Relaxed structures from a DFT study of an adlayer of P(CH3)3 on Al-terminated θ-CuAl2(001)

They can include metastable forms and reference structures, such as a clean host or a free molecule. Learned potentials proposed many of the starting structures, and made any amorphous part.

A slab (Al64C12Cu24H36P4), relaxed in rev-vdW-DF2 with the first 48 atoms held:
140
Lattice="12.0884 0 0 0 12.0884 0 0 0 25" pbc="T T F"
Al 3.979 0.957 6
Al 10.023 0.957 6
Al 0.957 2.065 6
Al 7.001 2.065 6
Al 5.088 3.979 6
Al 11.132 3.979 6
Al 2.065 5.088 6
Al 8.11 5.088 6
Al 3.979 7.001 6
Al 10.023 7.001 6
Al 0.957 8.11 6
Al 7.001 8.11 6
Al 5.088 10.023 6
Al 11.132 10.023 6
Al 2.065 11.132 6
Al 8.11 11.132 6
Cu 0 0 7.218
Cu 6.044 0 7.218
Cu 3.022 3.022 7.218
Cu 9.066 3.022 7.218
Cu 0 6.044 7.218
Cu 6.044 6.044 7.218
Cu 3.022 9.066 7.218
Cu 9.066 9.066 7.218
Al 2.065 0.957 8.435
Al 8.11 0.957 8.435
Al 5.088 2.065 8.435
Al 11.132 2.065 8.435
Al 0.957 3.979 8.435
Al 7.001 3.979 8.435
Al 3.979 5.088 8.435
Al 10.023 5.088 8.435
Al 2.065 7.001 8.435
Al 8.11 7.001 8.435
Al 5.088 8.11 8.435
Al 11.132 8.11 8.435
Al 0.957 10.023 8.435
Al 7.001 10.023 8.435
Al 3.979 11.132 8.435
Al 10.023 11.132 8.435
Cu 0 0 9.653
Cu 6.044 0 9.653
Cu 3.022 3.022 9.653
Cu 9.066 3.022 9.653
Cu 0 6.044 9.653
Cu 6.044 6.044 9.653
Cu 3.022 9.066 9.653
Cu 9.066 9.066 9.653
Al 3.963 0.949 10.809
Al 10.042 0.992 10.849
Al 0.921 2.1 10.808
Al 7.017 2.08 10.833
Al 5.111 3.965 10.792
Al 11.124 3.999 10.844
Al 2.061 5.095 10.825
Al 8.156 5.14 10.777
Al 3.963 6.993 10.809
Al 10.043 7.036 10.849
Al 0.921 8.145 10.808
Al 7.016 8.124 10.833
Al 5.111 10.01 10.792
Al 11.124 10.043 10.844
Al 2.061 11.139 10.825
Al 8.156 11.185 10.777
Cu 0.004 0.018 12.15
Cu 6.074 0.064 12.12
Cu 2.998 3.049 12.117
Cu 9.063 3.057 12.135
Cu 6.075 6.108 12.12
Cu 2.999 9.093 12.117
Cu 9.063 9.101 12.135
Cu 0.004 6.062 12.15
Al 2.134 0.925 13.037
Al 6.955 4.01 13.015
Al 2.134 6.969 13.038
Al 6.954 10.053 13.015
Al 5.087 2.141 13.086
Al 11.212 2.199 13.105
Al 4.01 5.12 13.066
Al 9.914 5.228 13.076
Al 5.086 8.184 13.088
Al 11.211 8.243 13.104
Al 4.01 11.164 13.067
Al 9.912 11.274 13.075
Al 1.031 4.064 13.249
Al 1.031 10.107 13.248
Al 8.05 1.077 13.27
Al 8.052 7.12 13.269
P 7.708 1.556 15.713
P 1.471 4.111 15.718
P 7.722 7.601 15.713
P 1.463 10.156 15.717
H 8.496 3.838 15.907
H 8.528 9.877 15.894
H 0.713 1.825 15.976
H 2.49 1.939 15.976
H 6.723 3.741 16.042
H 0.698 7.872 15.976
H 2.475 7.981 15.986
H 6.756 9.793 16.044
H 5.341 1.347 16.155
H 3.829 4.361 16.196
H 6.147 5.817 16.229
H 5.355 7.404 16.162
H 3.82 10.402 16.202
H 6.137 11.851 16.209
H 11.224 4.246 16.307
H 2.994 5.921 16.339
H 11.215 10.294 16.3
H 2.987 11.963 16.342
H 10.027 1.391 16.364
C 1.568 2.398 16.364
C 7.666 3.273 16.359
H 11.994 5.844 16.398
H 10.043 7.423 16.353
C 1.552 8.444 16.367
C 7.698 9.32 16.355
H 11.984 11.893 16.383
C 6.233 0.812 16.515
H 9.237 5.846 16.466
C 6.247 6.869 16.526
H 9.229 11.898 16.473
C 0.036 4.782 16.643
C 2.921 4.853 16.577
C 0.026 10.833 16.636
C 2.911 10.895 16.581
C 9.109 0.878 16.691
C 9.123 6.915 16.684
H 1.574 2.381 17.466
H 7.747 3.29 17.459
H 1.552 8.429 17.469
H 7.788 9.339 17.454
H 6.294 0.88 17.614
H 6.311 6.947 17.623
H 0.161 4.662 17.731
H 2.849 4.71 17.669
H 0.147 10.719 17.725
H 2.836 10.752 17.672
H 8.96 1.03 17.772
H 8.981 7.068 17.766

A slab (Al64C15Cu24H45P5), relaxed in rev-vdW-DF2 with the first 48 atoms held:
153
Lattice="12.0884 0 0 0 12.0884 0 0 0 25" pbc="T T F"
Al 3.979 0.957 6
Al 10.023 0.957 6
Al 0.957 2.065 6
Al 7.001 2.065 6
Al 5.088 3.979 6
Al 11.132 3.979 6
Al 2.065 5.088 6
Al 8.11 5.088 6
Al 3.979 7.001 6
Al 10.023 7.001 6
Al 0.957 8.11 6
Al 7.001 8.11 6
Al 5.088 10.023 6
Al 11.132 10.023 6
Al 2.065 11.132 6
Al 8.11 11.132 6
Cu 0 0 7.218
Cu 6.044 0 7.218
Cu 3.022 3.022 7.218
Cu 9.066 3.022 7.218
Cu 0 6.044 7.218
Cu 6.044 6.044 7.218
Cu 3.022 9.066 7.218
Cu 9.066 9.066 7.218
Al 2.065 0.957 8.435
Al 8.11 0.957 8.435
Al 5.088 2.065 8.435
Al 11.132 2.065 8.435
Al 0.957 3.979 8.435
Al 7.001 3.979 8.435
Al 3.979 5.088 8.435
Al 10.023 5.088 8.435
Al 2.065 7.001 8.435
Al 8.11 7.001 8.435
Al 5.088 8.11 8.435
Al 11.132 8.11 8.435
Al 0.957 10.023 8.435
Al 7.001 10.023 8.435
Al 3.979 11.132 8.435
Al 10.023 11.132 8.435
Cu 0 0 9.653
Cu 6.044 0 9.653
Cu 3.022 3.022 9.653
Cu 9.066 3.022 9.653
Cu 0 6.044 9.653
Cu 6.044 6.044 9.653
Cu 3.022 9.066 9.653
Cu 9.066 9.066 9.653
Al 3.958 0.929 10.794
Al 10.032 0.962 10.824
Al 0.953 2.095 10.812
Al 6.993 2.092 10.797
Al 5.093 3.99 10.846
Al 11.149 3.999 10.844
Al 2.08 5.104 10.792
Al 8.135 5.118 10.788
Al 3.973 6.99 10.809
Al 10.024 7.014 10.814
Al 0.954 8.115 10.832
Al 7.007 8.085 10.85
Al 5.11 9.979 10.791
Al 11.153 10.002 10.788
Al 2.064 11.119 10.836
Al 8.136 11.155 10.803
Cu 0.03 0.001 12.129
Cu 3.047 3.025 12.112
Cu 9.119 3.048 12.127
Cu 12.085 6.067 12.13
Cu 2.996 9.06 12.139
Cu 9.048 9.077 12.12
Cu 6.073 12.085 12.103
Cu 6.05 6.034 12.184
Al 5.157 2.075 13.044
Al 9.879 5.268 13.049
Al 2.189 6.866 13.047
Al 11.209 8.232 13.047
Al 6.898 9.966 13.025
Al 3.986 11.164 13.048
Al 2.121 0.936 13.08
Al 8.168 0.947 13.082
Al 11.248 2.145 13.079
Al 7.031 3.93 13.061
Al 1.012 4.028 13.146
Al 10.025 11.172 13.064
Al 5.029 8.079 13.15
Al 4.048 4.968 13.29
Al 8.008 7.145 13.332
Al 1.012 10.091 13.253
H 9.93 9.312 15.596
H 9.816 3.362 15.723
P 4.257 4.406 15.711
P 1.336 10.231 15.718
H 3.832 2.017 15.831
P 8.035 7.825 15.784
H 8.422 10.236 15.752
H 6.546 5.108 16.047
H 7.411 0.432 16.075
H 5.668 0.714 16.126
H 2.343 2.949 16.115
H 1.599 7.851 16.093
C 8.97 9.362 16.133
H 3.71 9.916 16.106
H 6.39 3.348 16.177
H 11.986 8.335 16.228
H 11.262 11.241 16.168
H 3.251 11.63 16.247
H 0.488 0.343 16.305
C 3.42 2.901 16.34
H 10.015 6.558 16.311
H 5.899 8.824 16.349
H 9.626 1.758 16.444
H 3.837 6.697 16.431
C 5.927 4.302 16.463
H 2.366 5.704 16.458
C 0.924 8.62 16.497
C 2.951 10.605 16.508
C 0.195 11.397 16.546
H 11.929 5.183 16.599
C 6.501 0.238 16.666
C 9.915 2.798 16.665
H 8.568 5.62 16.717
C 3.436 5.712 16.71
H 6.321 11.238 16.691
C 9.016 6.622 16.765
C 6.538 8.068 16.827
H 5.974 7.131 16.899
P 11.675 2.837 17.23
H 9.144 9.47 17.216
H 3.565 2.81 17.43
H 9.224 3.211 17.419
H 5.887 4.372 17.562
C 11.877 4.646 17.559
H 1.028 8.669 17.593
H 2.89 10.496 17.603
H 0.213 11.256 17.64
H 3.566 5.542 17.791
H 9.104 6.94 17.817
H 6.821 8.399 17.84
H 0.736 4.812 18.096
H 11.052 5.058 18.162
P 6.682 0.956 18.359
H 8.935 0.003 18.46
H 4.288 0.63 18.772
H 7.718 10.85 18.892
H 11.156 1.193 18.977
C 11.436 2.257 18.978
H 5.17 11.179 19
C 7.998 11.911 19.008
C 5.208 0.179 19.172
H 0.292 2.356 19.533
H 10.65 2.826 19.501
H 8.181 0.03 20.072
H 5.237 0.37 20.254

A slab (Al64C15Cu24H45P5), relaxed in rev-vdW-DF2 with the first 48 atoms held:
153
Lattice="12.0884 0 0 0 12.0884 0 0 0 25" pbc="T T F"
Al 3.979 0.957 6
Al 10.023 0.957 6
Al 0.957 2.065 6
Al 7.001 2.065 6
Al 5.088 3.979 6
Al 11.132 3.979 6
Al 2.065 5.088 6
Al 8.11 5.088 6
Al 3.979 7.001 6
Al 10.023 7.001 6
Al 0.957 8.11 6
Al 7.001 8.11 6
Al 5.088 10.023 6
Al 11.132 10.023 6
Al 2.065 11.132 6
Al 8.11 11.132 6
Cu 0 0 7.218
Cu 6.044 0 7.218
Cu 3.022 3.022 7.218
Cu 9.066 3.022 7.218
Cu 0 6.044 7.218
Cu 6.044 6.044 7.218
Cu 3.022 9.066 7.218
Cu 9.066 9.066 7.218
Al 2.065 0.957 8.435
Al 8.11 0.957 8.435
Al 5.088 2.065 8.435
Al 11.132 2.065 8.435
Al 0.957 3.979 8.435
Al 7.001 3.979 8.435
Al 3.979 5.088 8.435
Al 10.023 5.088 8.435
Al 2.065 7.001 8.435
Al 8.11 7.001 8.435
Al 5.088 8.11 8.435
Al 11.132 8.11 8.435
Al 0.957 10.023 8.435
Al 7.001 10.023 8.435
Al 3.979 11.132 8.435
Al 10.023 11.132 8.435
Cu 0 0 9.653
Cu 6.044 0 9.653
Cu 3.022 3.022 9.653
Cu 9.066 3.022 9.653
Cu 0 6.044 9.653
Cu 6.044 6.044 9.653
Cu 3.022 9.066 9.653
Cu 9.066 9.066 9.653
Al 3.958 0.929 10.794
Al 10.032 0.962 10.824
Al 0.953 2.095 10.812
Al 6.992 2.092 10.797
Al 5.092 3.99 10.846
Al 11.149 3.999 10.845
Al 2.08 5.104 10.792
Al 8.134 5.118 10.787
Al 3.972 6.99 10.809
Al 10.023 7.014 10.813
Al 0.953 8.115 10.831
Al 7.006 8.085 10.85
Al 5.11 9.979 10.791
Al 11.153 10.002 10.789
Al 2.064 11.119 10.836
Al 8.136 11.155 10.803
Cu 0.029 0.001 12.129
Cu 3.046 3.025 12.112
Cu 9.118 3.048 12.127
Cu 12.084 6.067 12.13
Cu 2.995 9.06 12.138
Cu 9.046 9.078 12.12
Cu 6.072 12.085 12.103
Cu 6.049 6.034 12.184
Al 5.156 2.075 13.044
Al 9.877 5.269 13.048
Al 2.187 6.867 13.047
Al 11.206 8.23 13.047
Al 6.896 9.966 13.024
Al 3.985 11.164 13.048
Al 2.12 0.936 13.08
Al 8.166 0.947 13.083
Al 11.247 2.145 13.08
Al 7.03 3.93 13.061
Al 1.011 4.028 13.145
Al 10.023 11.173 13.063
Al 5.028 8.079 13.15
Al 4.046 4.97 13.288
Al 8.005 7.146 13.333
Al 1.01 10.089 13.251
H 9.919 9.325 15.595
H 9.773 3.357 15.717
P 4.25 4.411 15.71
P 1.331 10.222 15.715
H 3.815 2.024 15.832
P 8.03 7.83 15.784
H 8.408 10.242 15.755
H 6.542 5.105 16.047
H 7.377 0.429 16.077
H 5.632 0.703 16.126
H 2.33 2.962 16.113
H 1.576 7.84 16.086
C 8.96 9.37 16.134
H 3.705 9.894 16.1
H 6.378 3.345 16.179
H 11.967 8.337 16.225
H 11.264 11.245 16.168
H 3.252 11.609 16.249
H 0.498 0.338 16.303
C 3.406 2.91 16.34
H 10.013 6.566 16.309
H 9.584 1.753 16.439
H 3.836 6.704 16.428
H 5.891 8.821 16.352
C 5.919 4.301 16.463
H 2.362 5.715 16.456
C 0.908 8.613 16.493
C 2.949 10.585 16.505
C 0.199 11.395 16.545
H 11.912 5.166 16.572
C 6.466 0.231 16.667
C 9.881 2.792 16.657
H 8.568 5.626 16.717
C 3.432 5.721 16.708
H 6.292 11.231 16.691
C 9.014 6.629 16.765
C 6.534 8.067 16.829
H 5.973 7.128 16.9
P 11.647 2.821 17.2
H 9.136 9.478 17.217
H 3.55 2.819 17.43
H 9.2 3.207 17.42
C 11.864 4.628 17.532
H 5.879 4.373 17.562
H 1.014 8.66 17.589
H 2.888 10.472 17.6
H 0.218 11.254 17.638
H 3.561 5.551 17.789
H 9.104 6.946 17.816
H 6.816 8.397 17.842
H 0.728 4.786 18.061
H 11.046 5.044 18.142
P 6.643 0.95 18.36
H 8.896 0.001 18.467
H 4.247 0.618 18.77
H 11.134 1.174 18.946
C 11.426 2.235 18.948
H 7.681 10.846 18.895
H 5.134 11.169 19
C 7.959 11.907 19.012
C 5.168 0.17 19.171
H 0.29 2.321 19.491
H 10.654 2.811 19.485
H 8.139 0.026 20.077
H 5.195 0.361 20.254

A slab (Al64C15Cu24H45P5), relaxed in rev-vdW-DF2 with the first 48 atoms held:
153
Lattice="12.0884 0 0 0 12.0884 0 0 0 25" pbc="T T F"
Al 3.979 0.957 6
Al 10.023 0.957 6
Al 0.957 2.065 6
Al 7.001 2.065 6
Al 5.088 3.979 6
Al 11.132 3.979 6
Al 2.065 5.088 6
Al 8.11 5.088 6
Al 3.979 7.001 6
Al 10.023 7.001 6
Al 0.957 8.11 6
Al 7.001 8.11 6
Al 5.088 10.023 6
Al 11.132 10.023 6
Al 2.065 11.132 6
Al 8.11 11.132 6
Cu 0 0 7.218
Cu 6.044 0 7.218
Cu 3.022 3.022 7.218
Cu 9.066 3.022 7.218
Cu 0 6.044 7.218
Cu 6.044 6.044 7.218
Cu 3.022 9.066 7.218
Cu 9.066 9.066 7.218
Al 2.065 0.957 8.435
Al 8.11 0.957 8.435
Al 5.088 2.065 8.435
Al 11.132 2.065 8.435
Al 0.957 3.979 8.435
Al 7.001 3.979 8.435
Al 3.979 5.088 8.435
Al 10.023 5.088 8.435
Al 2.065 7.001 8.435
Al 8.11 7.001 8.435
Al 5.088 8.11 8.435
Al 11.132 8.11 8.435
Al 0.957 10.023 8.435
Al 7.001 10.023 8.435
Al 3.979 11.132 8.435
Al 10.023 11.132 8.435
Cu 0 0 9.653
Cu 6.044 0 9.653
Cu 3.022 3.022 9.653
Cu 9.066 3.022 9.653
Cu 0 6.044 9.653
Cu 6.044 6.044 9.653
Cu 3.022 9.066 9.653
Cu 9.066 9.066 9.653
Al 3.961 0.977 10.844
Al 10.018 0.968 10.846
Al 0.942 2.081 10.792
Al 6.976 2.096 10.787
Al 5.087 3.992 10.815
Al 11.137 3.968 10.809
Al 2.068 5.093 10.831
Al 8.104 5.063 10.85
Al 3.957 6.98 10.788
Al 10 6.956 10.791
Al 0.958 8.097 10.835
Al 6.974 8.132 10.803
Al 5.078 10.028 10.824
Al 11.152 9.995 10.793
Al 2.069 11.161 10.811
Al 8.118 11.158 10.797
Cu 5.992 0.025 12.127
Cu 12.063 0.002 12.112
Cu 3.025 3.046 12.131
Cu 0.026 6.038 12.139
Cu 6.062 6.054 12.121
Cu 2.993 9.068 12.128
Cu 9.037 9.062 12.103
Cu 9.061 3.011 12.184
Al 5.231 2.245 13.048
Al 0.833 3.844 13.048
Al 3.898 5.212 13.047
Al 8.212 6.943 13.025
Al 11.124 8.142 13.048
Al 9.953 11.141 13.043
Al 8.079 0.908 13.061
Al 2.009 1.006 13.147
Al 5.086 8.15 13.064
Al 0.901 10.002 13.079
Al 6.943 10.013 13.082
Al 3.862 11.212 13.078
Al 10.081 5.057 13.151
Al 11.062 1.946 13.29
Al 7.104 4.121 13.331
Al 2.007 7.072 13.255
H 5.172 6.269 15.6
H 5.28 0.338 15.727
P 10.855 1.377 15.711
P 1.683 7.218 15.72
P 7.076 4.794 15.784
H 6.673 7.203 15.754
H 11.272 11.075 15.82
H 8.567 2.085 16.049
H 1.387 4.844 16.098
C 6.132 6.325 16.136
H 11.394 6.935 16.117
H 7.696 9.492 16.063
H 9.44 9.767 16.13
H 0.675 12.001 16.115
H 8.719 0.324 16.175
H 3.096 5.302 16.223
H 3.858 8.207 16.158
H 5.101 3.522 16.312
H 9.208 5.803 16.349
H 11.877 8.643 16.254
H 2.554 9.408 16.31
C 11.685 11.956 16.336
H 11.277 3.663 16.442
H 5.467 10.818 16.44
C 9.185 1.276 16.463
H 0.66 2.671 16.459
C 2.075 5.602 16.498
C 0.076 7.615 16.515
C 2.84 8.371 16.544
H 3.181 2.165 16.617
H 6.549 2.585 16.712
C 11.68 2.677 16.714
H 8.776 8.206 16.689
C 8.601 9.294 16.662
C 5.183 11.859 16.667
C 6.101 3.586 16.764
C 8.572 5.043 16.827
H 9.142 4.109 16.897
H 5.959 6.432 17.219
P 3.426 11.904 17.241
H 5.881 0.177 17.42
H 11.536 11.859 17.424
H 9.225 1.344 17.562
C 3.234 1.626 17.576
H 1.978 5.654 17.595
H 0.14 7.507 17.61
H 2.828 8.226 17.637
H 11.553 2.501 17.794
H 6.014 3.9 17.817
H 8.289 5.37 17.841
H 2.291 1.795 18.117
H 4.065 2.031 18.175
H 6.152 9.068 18.435
P 8.408 10.014 18.353
H 10.798 9.682 18.789
H 7.36 7.825 18.882
H 9.909 8.144 19.005
C 7.083 8.886 18.992
H 3.943 10.253 18.983
C 3.671 11.319 18.986
C 9.872 9.232 19.179
H 2.73 11.423 19.547
H 4.463 11.883 19.507
H 6.889 9.098 20.054
H 9.834 9.422 20.261

A slab (Al64C15Cu24H45P5), relaxed in rev-vdW-DF2 with the first 48 atoms held:
153
Lattice="12.0884 0 0 0 12.0884 0 0 0 25" pbc="T T F"
Al 3.979 0.957 6
Al 10.023 0.957 6
Al 0.957 2.065 6
Al 7.001 2.065 6
Al 5.088 3.979 6
Al 11.132 3.979 6
Al 2.065 5.088 6
Al 8.11 5.088 6
Al 3.979 7.001 6
Al 10.023 7.001 6
Al 0.957 8.11 6
Al 7.001 8.11 6
Al 5.088 10.023 6
Al 11.132 10.023 6
Al 2.065 11.132 6
Al 8.11 11.132 6
Cu 0 0 7.218
Cu 6.044 0 7.218
Cu 3.022 3.022 7.218
Cu 9.066 3.022 7.218
Cu 0 6.044 7.218
Cu 6.044 6.044 7.218
Cu 3.022 9.066 7.218
Cu 9.066 9.066 7.218
Al 2.065 0.957 8.435
Al 8.11 0.957 8.435
Al 5.088 2.065 8.435
Al 11.132 2.065 8.435
Al 0.957 3.979 8.435
Al 7.001 3.979 8.435
Al 3.979 5.088 8.435
Al 10.023 5.088 8.435
Al 2.065 7.001 8.435
Al 8.11 7.001 8.435
Al 5.088 8.11 8.435
Al 11.132 8.11 8.435
Al 0.957 10.023 8.435
Al 7.001 10.023 8.435
Al 3.979 11.132 8.435
Al 10.023 11.132 8.435
Cu 0 0 9.653
Cu 6.044 0 9.653
Cu 3.022 3.022 9.653
Cu 9.066 3.022 9.653
Cu 0 6.044 9.653
Cu 6.044 6.044 9.653
Cu 3.022 9.066 9.653
Cu 9.066 9.066 9.653
Al 9.997 0.935 10.796
Al 3.984 0.954 10.825
Al 0.968 2.05 10.845
Al 7 2.061 10.828
Al 11.156 3.946 10.792
Al 5.11 3.952 10.796
Al 2.1 5.112 10.791
Al 8.094 5.076 10.845
Al 3.996 7.013 10.845
Al 9.991 6.978 10.793
Al 0.933 8.143 10.793
Al 6.979 8.135 10.797
Al 5.09 10.026 10.825
Al 11.121 10.039 10.845
Al 8.107 11.133 10.828
Al 2.092 11.153 10.797
Cu 3.021 3.005 12.12
Cu 9.049 3.024 12.123
Cu 0.002 6.045 12.097
Cu 3.04 9.065 12.124
Cu 9.069 9.086 12.127
Cu 6.049 12.087 12.125
Cu 0.002 0.002 12.168
Cu 6.045 6.042 12.168
Al 0.9 3.955 13.039
Al 10.001 5.146 13.038
Al 2.092 6.941 13.039
Al 11.193 8.135 13.04
Al 8.213 0.852 13.066
Al 11.13 2.088 13.064
Al 5.187 2.158 13.064
Al 3.96 5.084 13.066
Al 8.13 7.001 13.065
Al 6.891 9.919 13.063
Al 0.959 10.007 13.069
Al 3.887 11.234 13.062
Al 2.018 1.026 13.27
Al 7.069 4.026 13.274
Al 5.011 8.045 13.284
Al 10.085 11.061 13.284
H 9.458 2.41 15.63
H 3.668 3.366 15.585
H 8.41 8.709 15.604
H 2.695 9.73 15.563
P 1.938 1.682 15.708
P 7.714 4.089 15.724
P 4.351 7.973 15.73
P 10.137 10.407 15.744
H 10.137 4.037 15.847
H 10.019 7.988 15.829
H 1.937 8.143 15.84
H 2.072 4.103 15.857
C 2.768 8.797 16.142
H 11.72 1.077 16.248
C 2.73 3.272 16.153
C 9.334 3.359 16.174
C 9.356 8.802 16.159
H 3.95 0.457 16.284
H 6.548 2.032 16.267
H 4.879 5.652 16.321
H 5.597 9.978 16.286
H 8.101 11.617 16.268
H 8.693 6.177 16.414
H 6.925 6.298 16.403
H 12.037 2.802 16.493
H 0.091 9.348 16.461
H 0.259 11.113 16.548
C 0.358 1.795 16.65
H 3.164 6.043 16.566
C 2.942 0.517 16.724
H 9.531 0.471 16.741
C 6.584 3.033 16.724
H 5.567 3.446 16.704
C 7.767 5.655 16.686
C 4.189 6.415 16.703
H 6.518 8.526 16.735
C 5.518 8.98 16.743
H 2.503 11.6 16.692
C 9.093 11.552 16.742
C 11.67 10.275 16.755
H 2.932 3.322 17.235
H 9.172 8.727 17.245
H 2.705 9.009 17.222
H 9.4 3.186 17.261
H 0.509 1.613 17.727
H 3.008 0.859 17.77
H 6.93 2.958 17.768
H 7.747 5.467 17.772
H 4.379 6.587 17.776
H 5.163 9.069 17.783
H 11.432 10.249 17.832
H 8.993 11.196 17.78
P 0.604 6.086 18.301
H 10.446 5.13 18.443
H 10.387 6.903 18.425
C 10.922 6.037 18.84
H 0.765 8.448 18.948
H 0.867 3.746 18.982
H 2.353 4.674 19.281
C 1.18 7.509 19.341
H 2.276 7.579 19.293
C 1.256 4.705 19.352
H 10.823 6.045 19.938
H 0.97 4.824 20.41
H 0.877 7.395 20.395

A slab (Al64C15Cu24H45P5), relaxed in rev-vdW-DF2 with the first 48 atoms held:
153
Lattice="12.0884 0 0 0 12.0884 0 0 0 25" pbc="T T F"
Al 3.979 0.957 6
Al 10.023 0.957 6
Al 0.957 2.065 6
Al 7.001 2.065 6
Al 5.088 3.979 6
Al 11.132 3.979 6
Al 2.065 5.088 6
Al 8.11 5.088 6
Al 3.979 7.001 6
Al 10.023 7.001 6
Al 0.957 8.11 6
Al 7.001 8.11 6
Al 5.088 10.023 6
Al 11.132 10.023 6
Al 2.065 11.132 6
Al 8.11 11.132 6
Cu 0 0 7.218
Cu 6.044 0 7.218
Cu 3.022 3.022 7.218
Cu 9.066 3.022 7.218
Cu 0 6.044 7.218
Cu 6.044 6.044 7.218
Cu 3.022 9.066 7.218
Cu 9.066 9.066 7.218
Al 2.065 0.957 8.435
Al 8.11 0.957 8.435
Al 5.088 2.065 8.435
Al 11.132 2.065 8.435
Al 0.957 3.979 8.435
Al 7.001 3.979 8.435
Al 3.979 5.088 8.435
Al 10.023 5.088 8.435
Al 2.065 7.001 8.435
Al 8.11 7.001 8.435
Al 5.088 8.11 8.435
Al 11.132 8.11 8.435
Al 0.957 10.023 8.435
Al 7.001 10.023 8.435
Al 3.979 11.132 8.435
Al 10.023 11.132 8.435
Cu 0 0 9.653
Cu 6.044 0 9.653
Cu 3.022 3.022 9.653
Cu 9.066 3.022 9.653
Cu 0 6.044 9.653
Cu 6.044 6.044 9.653
Cu 3.022 9.066 9.653
Cu 9.066 9.066 9.653
Al 3.955 0.923 10.791
Al 10.002 0.929 10.797
Al 0.924 2.09 10.793
Al 7.017 2.054 10.845
Al 5.122 3.954 10.792
Al 11.117 3.99 10.845
Al 2.088 5.121 10.793
Al 8.132 5.113 10.796
Al 3.991 7.017 10.845
Al 10.021 7.003 10.829
Al 0.932 8.132 10.797
Al 7.006 8.11 10.827
Al 5.115 10 10.796
Al 11.13 10.021 10.824
Al 2.055 11.115 10.845
Al 8.113 11.126 10.825
Cu 6.063 0 12.12
Cu 3.023 3.021 12.097
Cu 12.069 6.044 12.126
Cu 6.043 6.059 12.121
Cu 9.069 9.061 12.125
Cu 0.005 12.071 12.124
Cu 9.067 3.019 12.167
Cu 3.026 9.066 12.169
Al 2.127 0.933 13.038
Al 5.115 2.123 13.038
Al 0.936 3.922 13.045
Al 3.918 5.113 13.034
Al 11.153 2.066 13.065
Al 6.984 3.981 13.069
Al 8.21 6.899 13.067
Al 2.064 6.982 13.066
Al 11.238 8.223 13.063
Al 6.908 9.92 13.063
Al 3.984 11.152 13.066
Al 9.925 11.22 13.063
Al 8.045 1.001 13.268
Al 10.092 5.028 13.278
Al 5.041 8.037 13.275
Al 1.025 10.102 13.289
H 11.431 0.337 15.563
H 6.607 5.605 15.634
H 0.298 6.747 15.623
H 5.692 11.444 15.581
P 7.393 1.069 15.706
P 10.734 4.975 15.736
P 4.968 7.388 15.722
P 1.103 10.772 15.738
H 4.971 0.959 15.845
H 0.929 1.098 15.834
H 1.058 5.154 15.836
H 4.966 4.963 15.861
C 0.276 0.267 16.141
C 5.794 0.294 16.147
C 0.226 5.794 16.169
C 5.662 5.754 16.179
H 8.047 3.352 16.276
H 9.49 6.984 16.282
H 7.046 8.518 16.262
H 11.193 9.516 16.299
H 3.43 10.264 16.329
H 8.594 11.129 16.273
H 2.861 6.454 16.404
H 2.773 8.223 16.381
H 10.104 2.718 16.473
H 11.859 2.971 16.471
H 6.308 3.081 16.479
H 3.024 11.974 16.575
C 8.546 0.047 16.717
H 9.556 0.473 16.686
C 7.3 2.644 16.655
C 10.896 3.431 16.73
H 8.555 5.536 16.704
C 9.557 5.983 16.734
C 3.397 7.372 16.675
C 6.044 8.503 16.718
H 5.648 9.527 16.693
C 2.661 10.946 16.711
H 0.562 8.616 16.771
C 0.099 9.611 16.762
H 5.738 0.097 17.23
H 0.064 0.337 17.22
H 5.835 5.692 17.268
H 0.292 5.971 17.256
H 7.455 2.48 17.735
H 10.863 3.65 17.811
H 9.894 6.063 17.781
H 3.577 7.395 17.763
H 6.112 8.159 17.763
H -0.001 9.98 17.796
H 2.49 10.754 17.784
H 8.204 12.071 17.762
P 2.961 2.481 18.316
H 2.079 4.765 18.451
H 3.854 4.751 18.488
C 2.954 4.248 18.87
H 0.612 2.237 18.983
H 5.317 2.292 18.965
H 1.531 0.748 19.3
H 4.44 0.776 19.271
C 4.375 1.871 19.347
C 1.568 1.846 19.363
H 2.932 4.336 19.97
H 1.682 2.139 20.419
H 4.262 2.15 20.407
